Relaxed structures from a DFT study of N2H4 adsorbed on Rh(111) precovered with 4.0 Cl per nm²

They can include metastable forms and reference structures, such as a clean host or a free molecule. Learned potentials proposed many of the starting structures, and made any amorphous part.

A slab (Cl4H4N2Rh64), relaxed in rev-vdW-DF2 with the first 32 atoms held:
74
Lattice="10.7803 0 0 -5.3901 9.336 0 0 0 22.5" pbc="T T F"
Rh 0 1.556 6
Rh 2.695 1.556 6
Rh 5.39 1.556 6
Rh 8.085 1.556 6
Rh -1.347 3.89 6
Rh 1.347 3.89 6
Rh 4.043 3.89 6
Rh 6.738 3.89 6
Rh -2.695 6.224 6
Rh 0 6.224 6
Rh 2.695 6.224 6
Rh 5.39 6.224 6
Rh -4.043 8.558 6
Rh -1.348 8.558 6
Rh 1.348 8.558 6
Rh 4.043 8.558 6
Rh 1.347 0.778 8.2
Rh 4.043 0.778 8.2
Rh 6.738 0.778 8.2
Rh 9.433 0.778 8.2
Rh 0 3.112 8.2
Rh 2.695 3.112 8.2
Rh 5.39 3.112 8.2
Rh 8.085 3.112 8.2
Rh -1.347 5.446 8.2
Rh 1.347 5.446 8.2
Rh 4.043 5.446 8.2
Rh 6.738 5.446 8.2
Rh -2.695 7.78 8.2
Rh 0 7.78 8.2
Rh 2.695 7.78 8.2
Rh 5.39 7.78 8.2
Rh 2.688 0.005 10.349
Rh 2.689 4.67 10.344
Rh -1.345 7.006 10.343
Rh 5.392 0.005 10.355
Rh 8.086 0.004 10.357
Rh 10.773 0.001 10.356
Rh 1.34 2.342 10.366
Rh 4.048 2.323 10.411
Rh 9.428 2.337 10.434
Rh 6.734 2.35 10.382
Rh -0.001 4.665 10.362
Rh 5.373 4.664 10.359
Rh 8.072 4.665 10.367
Rh -4.031 7.008 10.407
Rh 1.352 7.012 10.416
Rh 4.052 6.994 10.398
Rh 2.717 1.546 12.541
Rh 1.339 3.897 12.531
Rh 4.003 3.88 12.537
Rh -2.688 6.256 12.523
Rh 0.012 6.258 12.532
Rh -4.048 8.54 12.549
Rh 4.039 8.546 12.518
Rh -1.346 8.562 12.502
Rh -0.035 1.565 12.563
Rh 5.362 1.568 12.552
Rh 8.103 1.57 12.564
Rh -1.349 3.871 12.556
Rh 6.706 3.913 12.579
Rh 2.689 6.235 12.563
Rh 5.407 6.228 12.59
Rh 1.353 8.54 12.555
Cl 1.333 0.776 14.428
Cl 6.725 0.804 14.448
Cl 2.74 4.654 14.54
Cl -1.355 5.475 14.479
N 6.377 4.402 14.632
N 5.754 5.738 14.637
H 5.728 3.731 15.062
H 6.407 6.408 15.064
H 7.263 4.433 15.157
H 4.869 5.705 15.164

A slab (Cl4H4N2Rh64), relaxed in rev-vdW-DF2 with the first 32 atoms held:
74
Lattice="10.7803 0 0 -5.3901 9.336 0 0 0 22.5" pbc="T T F"
Rh 0 1.556 6
Rh 2.695 1.556 6
Rh 5.39 1.556 6
Rh 8.085 1.556 6
Rh -1.347 3.89 6
Rh 1.347 3.89 6
Rh 4.043 3.89 6
Rh 6.738 3.89 6
Rh -2.695 6.224 6
Rh 0 6.224 6
Rh 2.695 6.224 6
Rh 5.39 6.224 6
Rh -4.043 8.558 6
Rh -1.348 8.558 6
Rh 1.348 8.558 6
Rh 4.043 8.558 6
Rh 1.347 0.778 8.2
Rh 4.043 0.778 8.2
Rh 6.738 0.778 8.2
Rh 9.433 0.778 8.2
Rh 0 3.112 8.2
Rh 2.695 3.112 8.2
Rh 5.39 3.112 8.2
Rh 8.085 3.112 8.2
Rh -1.347 5.446 8.2
Rh 1.347 5.446 8.2
Rh 4.043 5.446 8.2
Rh 6.738 5.446 8.2
Rh -2.695 7.78 8.2
Rh 0 7.78 8.2
Rh 2.695 7.78 8.2
Rh 5.39 7.78 8.2
Rh 2.688 0.003 10.349
Rh 2.691 4.674 10.345
Rh 8.085 0.002 10.358
Rh 1.345 2.344 10.361
Rh 4.06 2.333 10.387
Rh 9.41 2.342 10.404
Rh 6.732 2.352 10.382
Rh -0.002 4.666 10.359
Rh 5.373 4.666 10.362
Rh 8.071 4.671 10.365
Rh -4.033 6.996 10.385
Rh -1.343 7.009 10.35
Rh 1.348 7.011 10.42
Rh 4.05 6.991 10.398
Rh -5.386 9.327 10.374
Rh -0.012 9.334 10.382
Rh -0.013 1.559 12.517
Rh 2.674 1.564 12.505
Rh 5.36 1.579 12.544
Rh 1.346 3.866 12.535
Rh 4 3.88 12.546
Rh -2.688 6.226 12.492
Rh 0.018 6.244 12.534
Rh 4.058 8.56 12.522
Rh 8.114 1.568 12.561
Rh -1.337 3.854 12.55
Rh 6.706 3.915 12.586
Rh 2.688 6.239 12.568
Rh 5.402 6.234 12.585
Rh 1.352 8.54 12.557
Rh -4.07 8.596 12.566
Rh -1.37 8.584 12.562
Cl 6.725 0.801 14.435
Cl 2.777 4.702 14.537
Cl -1.288 5.39 14.463
N 6.392 4.438 14.637
N 5.809 5.79 14.63
Cl -2.753 8.698 14.585
H 6.496 6.458 15.007
H 5.719 3.789 15.064
H 7.274 4.443 15.17
H 4.946 5.799 15.193

A slab (Cl4H4N2Rh64), relaxed in rev-vdW-DF2 with the first 32 atoms held:
74
Lattice="10.7803 0 0 -5.3901 9.336 0 0 0 22.5" pbc="T T F"
Rh 0 1.556 6
Rh 2.695 1.556 6
Rh 5.39 1.556 6
Rh 8.085 1.556 6
Rh -1.347 3.89 6
Rh 1.347 3.89 6
Rh 4.043 3.89 6
Rh 6.738 3.89 6
Rh -2.695 6.224 6
Rh 0 6.224 6
Rh 2.695 6.224 6
Rh 5.39 6.224 6
Rh -4.043 8.558 6
Rh -1.348 8.558 6
Rh 1.348 8.558 6
Rh 4.043 8.558 6
Rh 1.347 0.778 8.2
Rh 4.043 0.778 8.2
Rh 6.738 0.778 8.2
Rh 9.433 0.778 8.2
Rh 0 3.112 8.2
Rh 2.695 3.112 8.2
Rh 5.39 3.112 8.2
Rh 8.085 3.112 8.2
Rh -1.347 5.446 8.2
Rh 1.347 5.446 8.2
Rh 4.043 5.446 8.2
Rh 6.738 5.446 8.2
Rh -2.695 7.78 8.2
Rh 0 7.78 8.2
Rh 2.695 7.78 8.2
Rh 5.39 7.78 8.2
Rh 4.039 2.336 10.343
Rh 8.08 4.671 10.348
Rh 2.697 0.006 10.39
Rh 5.39 0.006 10.363
Rh 10.771 0.006 10.357
Rh -1.348 2.337 10.356
Rh 1.338 2.34 10.42
Rh 6.749 2.334 10.412
Rh 0.004 4.683 10.386
Rh 2.705 4.663 10.359
Rh 5.38 4.669 10.364
Rh -1.365 6.998 10.368
Rh 1.353 6.999 10.368
Rh 4.042 7.003 10.428
Rh 6.723 7.009 10.354
Rh 2.678 9.324 10.387
Rh 5.393 1.562 12.546
Rh -1.345 3.897 12.51
Rh 4.057 3.867 12.521
Rh 6.76 3.869 12.54
Rh -2.697 6.234 12.532
Rh -0.035 6.214 12.527
Rh -4.044 8.573 12.515
Rh -1.394 8.566 12.529
Rh 1.349 8.566 12.543
Rh 0.019 1.575 12.556
Rh 2.688 1.55 12.562
Rh 8.066 1.572 12.556
Rh 1.33 3.917 12.59
Rh 2.703 6.196 12.592
Rh 5.368 6.246 12.559
Rh 4.043 8.529 12.561
Cl 9.422 0.787 14.437
Cl 6.724 5.448 14.435
Cl 4.03 2.364 14.538
Cl -0.02 7.769 14.48
N 1.585 4.456 14.64
N 2.431 5.663 14.639
H 0.683 4.686 15.073
H 3.337 5.434 15.069
H 2.06 3.703 15.16
H 1.96 6.414 15.165

A slab (Cl4H4N2Rh64), relaxed in rev-vdW-DF2 with the first 32 atoms held:
74
Lattice="10.7803 0 0 -5.3901 9.336 0 0 0 22.5" pbc="T T F"
Rh 0 1.556 6
Rh 2.695 1.556 6
Rh 5.39 1.556 6
Rh 8.085 1.556 6
Rh -1.347 3.89 6
Rh 1.347 3.89 6
Rh 4.043 3.89 6
Rh 6.738 3.89 6
Rh -2.695 6.224 6
Rh 0 6.224 6
Rh 2.695 6.224 6
Rh 5.39 6.224 6
Rh -4.043 8.558 6
Rh -1.348 8.558 6
Rh 1.348 8.558 6
Rh 4.043 8.558 6
Rh 1.347 0.778 8.2
Rh 4.043 0.778 8.2
Rh 6.738 0.778 8.2
Rh 9.433 0.778 8.2
Rh 0 3.112 8.2
Rh 2.695 3.112 8.2
Rh 5.39 3.112 8.2
Rh 8.085 3.112 8.2
Rh -1.347 5.446 8.2
Rh 1.347 5.446 8.2
Rh 4.043 5.446 8.2
Rh 6.738 5.446 8.2
Rh -2.695 7.78 8.2
Rh 0 7.78 8.2
Rh 2.695 7.78 8.2
Rh 5.39 7.78 8.2
Rh 2.688 4.673 10.345
Rh -1.351 7.005 10.345
Rh 2.683 0.012 10.39
Rh 5.389 0.002 10.353
Rh 10.775 0 10.35
Rh 1.334 2.334 10.369
Rh 4.055 2.322 10.367
Rh 6.738 2.347 10.376
Rh 9.421 2.344 10.422
Rh 0.009 4.661 10.377
Rh 5.367 4.662 10.366
Rh 8.075 4.669 10.367
Rh -4.03 6.997 10.4
Rh 1.337 7.015 10.4
Rh 4.056 7.004 10.394
Rh 2.704 9.334 10.371
Rh 2.706 1.526 12.54
Rh 5.372 1.555 12.533
Rh 8.09 1.583 12.549
Rh 1.33 3.907 12.54
Rh 4.022 3.905 12.508
Rh 2.683 6.245 12.514
Rh -2.687 6.257 12.529
Rh 0.028 6.252 12.544
Rh -1.36 8.563 12.511
Rh -0.017 1.554 12.556
Rh -1.344 3.873 12.557
Rh 6.71 3.914 12.576
Rh 5.384 6.196 12.591
Rh 1.344 8.528 12.554
Rh 4.05 8.539 12.561
Rh -4.035 8.562 12.566
Cl 6.72 0.813 14.442
Cl 2.728 3.152 14.456
Cl -1.353 5.469 14.483
Cl 5.41 9.278 14.5
N 6.381 4.375 14.634
N 5.69 5.678 14.647
H 5.783 3.668 15.081
H 7.276 4.459 15.138
H 6.291 6.377 15.106
H 4.803 5.595 15.16
